Relaxed structures from a DFT study of La in place of Hf at the 180° domain wall on (010) in polar orthorhombic (Pca21) HfO2

They can include metastable forms and reference structures, such as a clean host or a free molecule. Learned potentials proposed many of the starting structures, and made any amorphous part.

The defect with the wall at one place (Hf111LaO224, charge -1), relaxed in r2SCAN+rVV10:
336
Lattice="10.0866 5.2312 0 0 10.4624 0 0.0001 0.0002 35.0619" pbc="T T T"
O 1.246 1.244 0.234
O 1.246 6.476 0.234
O 6.289 6.476 0.234
O 3.767 6.599 0.234
O 8.81 6.598 0.234
O 6.289 11.707 0.234
O 3.767 11.83 0.234
O 8.81 11.83 0.235
Hf 0.026 2.794 1.155
Hf 5.069 2.795 1.155
Hf 2.548 5.049 1.154
Hf 7.591 5.049 1.155
Hf 0.026 8.025 1.155
Hf 5.069 8.026 1.154
Hf 2.548 10.28 1.154
Hf 7.591 10.28 1.155
O 1.904 3.277 2.109
O 4.425 4.566 2.11
O 1.904 8.509 2.109
O 6.947 8.509 2.11
O 4.425 9.797 2.109
O 9.468 9.796 2.11
O 6.947 13.74 2.11
O 9.468 15.028 2.11
O 1.914 5.897 2.884
O 6.957 5.897 2.884
O 4.436 7.177 2.884
O 9.479 7.177 2.884
O 1.914 11.128 2.883
O 6.957 11.128 2.884
O 4.436 12.409 2.884
O 9.479 12.409 2.884
Hf 0.048 0.174 3.84
Hf 2.57 2.438 3.84
Hf 0.048 5.405 3.84
Hf 5.092 5.405 3.84
Hf 2.57 7.669 3.84
Hf 7.614 7.669 3.841
Hf 5.092 10.636 3.84
Hf 7.614 12.9 3.84
O 3.831 3.852 4.78
O 1.309 3.991 4.78
O 6.353 3.991 4.782
O 3.831 9.083 4.78
O 8.874 9.082 4.781
O 1.309 9.223 4.78
O 6.353 9.223 4.782
O 8.874 14.314 4.782
O 1.306 1.375 5.21
O 3.829 6.469 5.211
O 8.872 6.468 5.212
O 1.307 6.606 5.21
O 6.351 6.606 5.212
O 3.828 11.7 5.211
O 8.872 11.699 5.211
O 6.35 11.838 5.212
Hf 0.051 2.789 6.161
Hf 5.095 2.791 6.16
Hf 2.573 5.053 6.159
Hf 7.617 5.052 6.161
Hf 0.052 8.021 6.16
Hf 5.095 8.022 6.16
Hf 2.573 10.284 6.159
Hf 7.616 10.284 6.161
O 1.919 3.279 7.106
O 4.441 4.565 7.108
O 1.922 8.508 7.105
O 6.963 8.51 7.109
O 4.441 9.796 7.107
O 9.484 9.794 7.108
O 6.961 13.742 7.11
O 9.486 15.027 7.108
O 1.908 5.895 7.88
O 6.953 5.894 7.885
O 4.433 7.18 7.883
O 9.472 7.179 7.884
O 1.908 11.126 7.88
O 6.952 11.125 7.884
O 4.431 12.411 7.882
O 9.471 12.411 7.882
Hf 0.032 0.177 8.848
Hf 2.555 2.434 8.843
Hf 0.033 5.41 8.845
Hf 5.079 5.409 8.846
Hf 2.557 7.665 8.844
Hf 7.598 7.664 8.847
Hf 5.076 10.641 8.846
Hf 7.597 12.896 8.848
O 1.256 9.09 9.749
O 1.253 3.86 9.756
O 6.297 3.861 9.765
O 3.776 3.985 9.755
O 6.297 9.09 9.76
O 3.777 9.217 9.757
O 8.817 9.214 9.76
O 8.816 14.445 9.755
O 1.284 1.368 10.209
O 3.807 6.478 10.214
O 8.847 6.477 10.219
O 1.285 6.596 10.208
O 6.328 6.595 10.22
O 3.805 11.711 10.213
O 8.848 11.709 10.214
O 6.326 11.826 10.217
Hf 5.029 2.795 11.149
Hf 2.507 5.048 11.141
Hf 5.032 8.025 11.149
Hf 10.071 8.023 11.147
Hf 2.504 10.284 11.148
Hf 7.553 10.278 11.149
Hf 10.074 13.26 11.145
Hf 7.555 5.048 11.158
O 3.154 3.274 12.08
O 0.633 4.561 12.091
O 5.68 4.564 12.102
O 3.153 8.508 12.077
O 8.196 8.506 12.099
O 0.609 9.816 12.06
O 5.682 9.795 12.095
O 8.199 13.737 12.092
O 0.638 7.156 12.844
O 0.629 1.944 12.859
O 3.165 5.884 12.86
O 8.183 5.895 12.885
O 5.667 7.182 12.877
O 3.162 11.127 12.863
O 8.195 11.13 12.865
O 5.679 12.409 12.866
Hf 2.497 2.443 13.829
Hf 5.017 5.405 13.841
Hf 10.071 5.398 13.839
Hf 2.517 7.661 13.816
Hf 7.54 7.672 13.849
Hf 5.034 10.64 13.835
Hf 10.061 10.638 13.828
Hf 7.54 12.899 13.835
O 1.266 9.079 14.626
O 6.277 3.849 14.786
O 1.242 3.869 14.765
O 3.755 3.993 14.771
O 6.289 9.089 14.79
O 3.786 9.213 14.765
O 8.796 9.229 14.77
O 8.804 14.43 14.771
O 1.264 1.254 15.161
O 1.251 6.48 15.184
O 6.276 6.478 15.21
O 3.764 6.604 15.209
O 8.813 6.601 15.222
O 6.288 11.702 15.205
O 8.799 11.835 15.197
O 3.777 11.852 15.181
Hf 0.009 8.008 16.113
Hf 10.071 8.049 16.146
Hf 2.536 10.289 16.117
Hf 5.007 2.792 16.174
Hf 7.514 5.05 16.151
Hf 2.501 5.062 16.168
Hf 5.011 8.026 16.178
Hf 7.545 10.29 16.174
O 0.727 9.76 16.847
O 3.194 3.317 17.139
O 0.633 4.628 17.091
O 5.661 4.559 17.118
O 3.169 8.531 17.128
O 5.698 9.794 17.139
O 8.23 8.555 17.156
O 8.303 13.836 17.211
O 0.746 2.075 17.806
O 3.144 5.899 17.892
O 7.921 5.987 17.855
O 0.642 7.225 17.894
O 5.571 7.226 17.936
O 3.155 11.14 17.871
O 8.207 11.176 17.875
O 5.693 12.404 17.877
La 10.032 5.299 18.774
Hf 10.051 10.637 18.849
Hf 2.491 2.463 18.868
Hf 5.008 5.408 18.856
Hf 2.505 7.661 18.865
Hf 7.486 7.701 18.877
Hf 5.005 10.642 18.863
Hf 7.53 12.904 18.885
O 1.214 3.87 19.805
O 6.226 3.856 19.817
O 3.734 4.012 19.834
O 6.256 9.102 19.845
O 3.753 9.24 19.824
O 8.787 9.242 19.828
O 1.302 8.942 19.984
O 8.681 14.34 19.973
O 1.208 6.42 20.227
O 6.277 11.703 20.241
O 3.777 11.841 20.221
O 6.222 6.466 20.254
O 3.725 6.617 20.254
O 8.695 6.674 20.307
O 8.789 11.812 20.25
O 1.296 1.337 20.351
Hf 4.996 2.785 21.197
Hf 2.473 5.062 21.194
Hf 7.495 5.066 21.227
Hf 4.995 8.024 21.205
Hf 10.049 8.013 21.187
Hf 2.476 10.293 21.207
Hf 7.536 10.291 21.207
Hf 10.028 13.209 21.242
O 3.163 3.295 22.183
O 0.651 4.539 22.194
O 5.673 4.542 22.193
O 3.201 8.547 22.221
O 8.206 8.559 22.212
O 0.632 9.785 22.2
O 5.692 9.783 22.192
O 8.214 13.782 22.278
O 3.163 5.915 22.919
O 8.184 5.914 22.944
O 0.661 7.149 22.938
O 5.684 7.162 22.92
O 3.154 11.149 22.924
O 8.22 11.158 22.922
O 5.681 12.393 22.919
O 0.601 1.949 22.952
Hf 2.46 2.446 23.878
Hf 4.993 5.406 23.89
Hf 10.028 5.403 23.889
Hf 2.485 7.675 23.894
Hf 7.52 7.68 23.888
Hf 4.991 10.634 23.883
Hf 10.042 10.623 23.893
Hf 7.512 12.902 23.914
O 1.216 3.844 24.867
O 6.254 3.845 24.866
O 3.733 4.005 24.858
O 1.218 9.07 24.862
O 6.259 9.075 24.862
O 3.741 9.239 24.872
O 8.782 9.236 24.87
O 8.783 14.471 24.89
O 1.205 1.223 25.276
O 1.21 6.454 25.279
O 6.247 6.46 25.275
O 3.732 6.621 25.272
O 8.767 6.624 25.283
O 6.241 11.681 25.279
O 8.775 11.846 25.281
O 3.722 11.857 25.265
Hf 4.988 2.784 26.219
Hf 2.473 5.059 26.221
Hf 7.514 5.064 26.225
Hf 4.999 8.018 26.221
Hf 10.039 8.013 26.22
Hf 2.473 10.293 26.218
Hf 7.517 10.289 26.223
Hf 10.041 13.249 26.222
O 3.155 3.3 27.207
O 0.637 4.542 27.211
O 5.674 4.543 27.209
O 3.159 8.531 27.209
O 8.201 8.532 27.212
O 0.641 9.773 27.212
O 5.682 9.772 27.212
O 8.2 13.763 27.215
O 0.633 1.93 27.939
O 3.155 5.913 27.938
O 8.198 5.912 27.943
O 0.632 7.163 27.942
O 5.678 7.162 27.939
O 3.158 11.145 27.936
O 8.196 11.142 27.942
O 5.675 12.395 27.938
Hf 2.474 2.441 28.904
Hf 4.996 5.403 28.905
Hf 10.04 5.401 28.905
Hf 2.474 7.673 28.904
Hf 7.518 7.673 28.907
Hf 4.996 10.634 28.905
Hf 10.039 10.633 28.905
Hf 7.517 12.904 28.905
O 1.217 3.845 29.867
O 6.26 3.846 29.866
O 3.738 3.998 29.865
O 1.218 9.077 29.867
O 6.261 9.077 29.867
O 3.739 9.23 29.866
O 8.782 9.229 29.867
O 8.783 14.46 29.868
O 1.212 1.231 30.285
O 1.211 6.462 30.287
O 6.254 6.463 30.287
O 3.733 6.613 30.285
O 8.777 6.612 30.288
O 6.253 11.694 30.287
O 3.732 11.844 30.285
O 8.776 11.843 30.287
Hf 4.995 2.788 31.229
Hf 2.473 5.056 31.229
Hf 7.517 5.055 31.23
Hf 4.995 8.02 31.229
Hf 10.039 8.019 31.23
Hf 2.473 10.286 31.229
Hf 7.517 10.287 31.23
Hf 10.038 13.25 31.229
O 3.133 3.283 32.191
O 0.612 4.56 32.192
O 5.654 4.56 32.192
O 3.133 8.514 32.192
O 8.177 8.515 32.192
O 0.612 9.791 32.192
O 5.654 9.791 32.192
O 8.176 13.746 32.193
O 0.621 1.949 32.963
O 3.143 5.894 32.962
O 8.186 5.894 32.963
O 0.621 7.181 32.963
O 5.664 7.181 32.963
O 3.143 11.126 32.962
O 8.186 11.125 32.963
O 5.664 12.412 32.963
Hf 2.497 2.434 33.915
Hf 5.018 5.41 33.915
Hf 10.061 5.41 33.915
Hf 2.496 7.665 33.915
Hf 7.54 7.665 33.915
Hf 5.018 10.641 33.915
Hf 10.061 10.641 33.915
Hf 7.54 12.896 33.915
O 3.798 3.862 34.84
O 1.276 3.982 34.84
O 6.319 3.982 34.84
O 3.798 9.093 34.84
O 8.841 9.093 34.84
O 1.276 9.213 34.84
O 6.319 9.213 34.84
O 8.841 14.324 34.84

The defect with the wall at one place (Hf111LaO224, charge -1), relaxed in r2SCAN+rVV10:
336
Lattice="10.0866 5.2312 0 0 10.4624 0 0.0001 0.0002 35.0619" pbc="T T T"
O 1.248 1.245 0.234
O 1.248 6.476 0.234
O 6.291 6.476 0.234
O 3.769 6.598 0.234
O 8.812 6.598 0.234
O 6.291 11.707 0.234
O 3.769 11.83 0.234
O 8.812 11.829 0.235
Hf 0.028 2.794 1.155
Hf 5.071 2.794 1.155
Hf 2.55 5.049 1.155
Hf 7.593 5.049 1.155
Hf 0.028 8.025 1.155
Hf 5.071 8.025 1.155
Hf 2.55 10.28 1.155
Hf 7.593 10.28 1.155
O 1.904 3.279 2.111
O 4.425 4.564 2.112
O 1.904 8.51 2.111
O 6.947 8.51 2.112
O 4.426 9.796 2.111
O 9.469 9.795 2.112
O 6.947 13.741 2.112
O 9.468 15.026 2.112
O 1.916 5.898 2.882
O 6.959 5.898 2.883
O 4.438 7.176 2.882
O 9.48 7.176 2.883
O 1.916 11.129 2.882
O 6.96 11.129 2.883
O 4.438 12.407 2.882
O 9.481 12.408 2.883
Hf 0.054 0.172 3.84
Hf 2.575 2.439 3.84
Hf 0.054 5.404 3.84
Hf 5.097 5.404 3.84
Hf 2.575 7.67 3.84
Hf 7.619 7.67 3.841
Hf 5.097 10.635 3.84
Hf 7.619 12.901 3.841
O 3.837 3.847 4.787
O 1.315 3.996 4.787
O 6.359 3.996 4.788
O 3.837 9.079 4.786
O 8.88 9.078 4.788
O 1.314 9.227 4.787
O 6.358 9.227 4.788
O 8.88 14.309 4.788
O 1.311 1.381 5.207
O 3.833 6.462 5.208
O 8.876 6.461 5.208
O 1.311 6.612 5.207
O 6.355 6.612 5.209
O 3.833 11.693 5.207
O 8.877 11.692 5.209
O 6.355 11.844 5.209
Hf 0.053 2.786 6.164
Hf 5.097 2.787 6.164
Hf 2.575 5.057 6.163
Hf 7.618 5.055 6.165
Hf 0.054 8.017 6.165
Hf 5.096 8.018 6.164
Hf 2.575 10.287 6.162
Hf 7.618 10.287 6.165
O 1.899 3.295 7.13
O 4.421 4.549 7.133
O 1.902 8.524 7.128
O 6.94 8.527 7.135
O 4.422 9.782 7.129
O 9.462 9.778 7.131
O 6.94 13.758 7.135
O 9.462 15.009 7.133
O 1.895 5.914 7.863
O 6.941 5.913 7.869
O 4.42 7.16 7.866
O 9.458 7.161 7.866
O 1.894 11.146 7.862
O 6.942 11.145 7.868
O 4.418 12.391 7.865
O 9.461 12.392 7.867
Hf 0.053 0.17 8.848
Hf 2.574 2.44 8.847
Hf 0.053 5.399 8.849
Hf 5.101 5.402 8.849
Hf 2.576 7.674 8.848
Hf 5.1 10.633 8.847
Hf 7.62 7.672 8.851
Hf 7.622 12.905 8.852
O 3.841 3.846 9.787
O 1.317 3.994 9.785
O 6.366 4.001 9.796
O 3.847 9.08 9.779
O 8.885 9.072 9.795
O 1.317 9.23 9.774
O 6.366 9.229 9.795
O 8.885 14.306 9.798
O 1.312 1.379 10.205
O 3.837 6.465 10.21
O 8.88 6.462 10.214
O 1.311 6.603 10.202
O 6.361 6.609 10.218
O 3.837 11.697 10.208
O 8.88 11.693 10.212
O 6.359 11.841 10.213
Hf 0.057 2.781 11.18
Hf 5.104 2.791 11.169
Hf 2.579 5.052 11.161
Hf 7.632 5.053 11.185
Hf 0.068 8.02 11.174
Hf 5.103 8.024 11.168
Hf 2.582 10.284 11.166
Hf 7.627 10.282 11.175
O 1.919 3.281 12.108
O 4.44 4.562 12.12
O 1.966 8.482 12.058
O 6.966 8.509 12.128
O 4.451 9.795 12.116
O 9.489 9.79 12.119
O 6.964 13.743 12.122
O 9.502 15.024 12.123
O 1.904 5.892 12.875
O 6.96 5.887 12.91
O 4.453 7.17 12.886
O 9.466 7.175 12.9
O 1.911 11.133 12.868
O 6.955 11.124 12.892
O 4.44 12.407 12.883
O 9.471 12.404 12.884
Hf 2.562 2.441 13.843
Hf 2.572 7.651 13.824
Hf 0.043 0.171 13.882
Hf 0.033 5.409 13.857
Hf 5.076 5.406 13.862
Hf 7.598 7.665 13.872
Hf 5.092 10.641 13.855
Hf 7.597 12.896 13.86
O 1.279 9.058 14.614
O 1.264 3.879 14.765
O 6.293 3.858 14.784
O 3.776 3.981 14.769
O 6.306 9.099 14.79
O 3.798 9.204 14.765
O 8.814 9.222 14.769
O 8.813 14.424 14.768
O 1.299 1.392 15.184
O 3.806 6.478 15.23
O 1.297 6.595 15.213
O 6.315 6.606 15.24
O 3.817 11.72 15.212
O 8.842 11.709 15.223
O 6.331 11.833 15.236
O 8.849 6.478 15.261
Hf 0.01 8.013 16.11
Hf 10.085 8.055 16.15
Hf 2.539 10.275 16.125
Hf 5.012 2.795 16.174
Hf 7.516 5.046 16.16
Hf 2.512 5.053 16.171
Hf 5.016 8.032 16.179
Hf 7.552 10.281 16.178
O 0.677 9.81 16.789
O 3.168 3.294 17.122
O 0.613 4.649 17.075
O 5.631 4.573 17.101
O 3.136 8.514 17.113
O 8.207 8.538 17.142
O 5.672 9.812 17.123
O 8.272 13.822 17.196
O 0.71 2.1 17.839
O 3.121 5.885 17.912
O 7.885 5.962 17.887
O 0.614 7.256 17.914
O 3.113 11.119 17.894
O 8.183 11.163 17.895
O 5.661 12.417 17.901
O 5.545 7.241 17.953
La 10.035 5.296 18.769
Hf 2.484 2.462 18.872
Hf 5.006 5.413 18.859
Hf 2.502 7.656 18.873
Hf 7.482 7.697 18.882
Hf 4.999 10.644 18.869
Hf 10.046 10.643 18.851
Hf 7.522 12.902 18.889
O 1.215 3.878 19.807
O 6.226 3.863 19.816
O 3.734 4.007 19.831
O 6.256 9.109 19.84
O 3.752 9.233 19.823
O 8.788 9.239 19.824
O 1.302 8.947 19.986
O 8.682 14.336 19.967
O 1.207 6.424 20.229
O 6.275 11.707 20.248
O 3.774 11.838 20.226
O 6.222 6.473 20.261
O 3.725 6.612 20.262
O 8.699 6.669 20.308
O 8.788 11.809 20.256
O 1.294 1.339 20.355
Hf 4.995 2.787 21.197
Hf 2.473 5.061 21.194
Hf 7.497 5.066 21.225
Hf 4.996 8.026 21.206
Hf 10.049 8.013 21.186
Hf 2.476 10.293 21.208
Hf 7.536 10.291 21.207
Hf 10.028 13.211 21.243
O 3.162 3.295 22.182
O 0.648 4.541 22.194
O 5.671 4.543 22.192
O 3.199 8.547 22.221
O 8.203 8.558 22.209
O 0.631 9.787 22.2
O 5.691 9.784 22.191
O 8.213 13.783 22.275
O 3.159 5.913 22.922
O 8.181 5.914 22.945
O 0.659 7.151 22.939
O 5.68 7.165 22.923
O 3.152 11.149 22.926
O 8.217 11.157 22.924
O 5.678 12.395 22.921
O 0.599 1.951 22.954
Hf 2.459 2.446 23.88
Hf 4.992 5.406 23.891
Hf 10.027 5.404 23.89
Hf 2.484 7.675 23.895
Hf 7.519 7.68 23.888
Hf 4.99 10.636 23.884
Hf 10.042 10.624 23.893
Hf 7.511 12.903 23.913
O 1.215 3.845 24.868
O 6.253 3.845 24.866
O 3.733 4.005 24.858
O 1.218 9.071 24.863
O 6.258 9.076 24.862
O 3.741 9.239 24.872
O 8.781 9.236 24.869
O 8.782 14.471 24.889
O 1.205 1.224 25.276
O 1.21 6.455 25.28
O 6.247 6.46 25.275
O 3.732 6.621 25.273
O 8.767 6.625 25.284
O 6.241 11.682 25.279
O 8.775 11.847 25.281
O 3.722 11.857 25.266
Hf 4.988 2.785 26.22
Hf 2.473 5.06 26.221
Hf 7.513 5.065 26.225
Hf 4.999 8.019 26.222
Hf 10.038 8.014 26.221
Hf 2.473 10.294 26.218
Hf 7.517 10.29 26.223
Hf 10.041 13.25 26.222
O 3.155 3.3 27.207
O 0.637 4.543 27.211
O 5.674 4.544 27.209
O 3.159 8.532 27.209
O 8.201 8.533 27.212
O 0.64 9.774 27.212
O 5.682 9.772 27.212
O 8.2 13.764 27.214
O 0.633 1.931 27.94
O 3.155 5.913 27.939
O 8.198 5.912 27.943
O 0.632 7.164 27.942
O 5.678 7.163 27.939
O 3.158 11.146 27.936
O 8.197 11.143 27.942
O 5.675 12.395 27.938
Hf 2.474 2.442 28.905
Hf 4.997 5.403 28.905
Hf 10.04 5.402 28.906
Hf 2.475 7.674 28.904
Hf 7.519 7.673 28.907
Hf 4.997 10.635 28.905
Hf 10.04 10.634 28.905
Hf 7.518 12.904 28.906
O 1.218 3.846 29.867
O 6.261 3.847 29.866
O 3.739 3.998 29.865
O 1.218 9.077 29.867
O 6.261 9.078 29.867
O 3.74 9.23 29.866
O 8.783 9.229 29.867
O 8.783 14.461 29.868
O 1.212 1.231 30.285
O 1.212 6.462 30.287
O 6.255 6.463 30.287
O 3.733 6.613 30.285
O 8.777 6.613 30.288
O 6.254 11.694 30.287
O 3.733 11.844 30.285
O 8.776 11.844 30.287
Hf 4.996 2.789 31.23
Hf 2.474 5.056 31.229
Hf 7.518 5.056 31.23
Hf 4.996 8.02 31.23
Hf 10.039 8.02 31.23
Hf 2.474 10.287 31.23
Hf 7.518 10.287 31.23
Hf 10.039 13.25 31.23
O 3.134 3.284 32.192
O 0.613 4.561 32.192
O 5.655 4.561 32.192
O 3.134 8.515 32.192
O 8.178 8.515 32.193
O 0.613 9.792 32.192
O 5.656 9.792 32.192
O 8.177 13.746 32.193
O 0.623 1.949 32.963
O 3.144 5.895 32.962
O 8.187 5.894 32.963
O 0.622 7.181 32.963
O 5.666 7.181 32.963
O 3.145 11.126 32.963
O 8.187 11.125 32.963
O 5.666 12.412 32.963
Hf 2.498 2.434 33.915
Hf 5.02 5.41 33.915
Hf 10.063 5.41 33.915
Hf 2.498 7.665 33.915
Hf 7.541 7.665 33.915
Hf 5.02 10.642 33.915
Hf 10.063 10.641 33.915
Hf 7.541 12.896 33.915
O 3.8 3.862 34.84
O 1.278 3.982 34.84
O 6.321 3.982 34.841
O 3.8 9.093 34.84
O 8.843 9.093 34.841
O 1.278 9.213 34.84
O 6.321 9.213 34.841
O 8.843 14.324 34.841
